Relaxed structures: MgPSe3 on HfS2

In the stack, the two sheets are strained by up to about 3% to share a cell.

The stack (Hf13Mg8P8S26Se24), relaxed in r2SCAN+rVV10:
79
Lattice="12.9329 0 0 -6.4665 11.2002 0 0 0 23.7951" pbc="T T F"
S 7.462 0.286 6.983
S 3.98 1.149 6.982
S 0.497 2.011 6.982
S 9.949 2.872 6.983
S 6.467 3.733 6.983
S 2.983 4.595 6.983
S -0.497 5.457 6.983
S 8.955 6.318 6.982
S 5.472 7.178 6.982
S 1.989 8.04 6.983
S -1.491 8.902 6.982
S -4.974 9.764 6.981
S 4.476 10.626 6.982
Hf 0 0 8.437
Hf 9.451 0.861 8.438
Hf 5.969 1.723 8.439
Hf 2.487 2.585 8.438
Hf -0.995 3.446 8.439
Hf 8.457 4.308 8.439
Hf 4.974 5.169 8.439
Hf 1.493 6.031 8.441
Hf -1.988 6.892 8.44
Hf 7.462 7.754 8.437
Hf 3.98 8.615 8.438
Hf 0.497 9.476 8.44
Hf -2.984 10.339 8.438
S 1.986 0.575 9.888
S 11.44 1.433 9.892
S 7.959 2.298 9.899
S 4.477 3.16 9.898
S 0.992 4.02 9.897
S -2.486 4.881 9.9
S 6.967 5.743 9.894
S 3.485 6.604 9.898
S 0.001 7.467 9.901
S -3.479 8.332 9.89
S 5.971 9.19 9.886
S 2.488 10.048 9.895
S -0.997 10.916 9.897
Se 2.511 0.143 13.374
Se 8.975 0.151 13.371
Se -0.765 2.088 13.37
Se 5.7 2.083 13.368
Se 2.428 3.878 13.369
Se 8.891 3.88 13.366
Se -0.723 5.746 13.365
Se 5.737 5.746 13.372
Se -4.005 7.682 13.378
Se 2.463 7.689 13.367
Se -0.81 9.474 13.369
Se 5.655 9.481 13.378
P 0.312 3.905 13.971
P 6.777 3.903 13.97
P -2.922 9.501 13.973
P 3.541 9.505 13.972
Mg 0.309 0.17 15.04
Mg 6.776 0.17 15.039
Mg -2.924 5.77 15.038
Mg 3.543 5.769 15.039
Mg 3.539 2.039 15.111
Mg 10.004 2.038 15.11
Mg 0.305 7.638 15.11
Mg 6.772 7.637 15.111
P 0.311 3.905 16.186
P 6.776 3.904 16.186
P -2.923 9.503 16.187
P 3.542 9.505 16.186
Se 4.622 0.12 16.787
Se 11.088 0.121 16.788
Se 1.345 2.061 16.787
Se 7.811 2.062 16.787
Se -1.802 3.929 16.786
Se 4.664 3.928 16.787
Se 1.389 5.721 16.788
Se 7.855 5.72 16.787
Se -1.888 7.661 16.788
Se 4.578 7.662 16.787
Se -5.036 9.529 16.787
Se 1.43 9.529 16.787
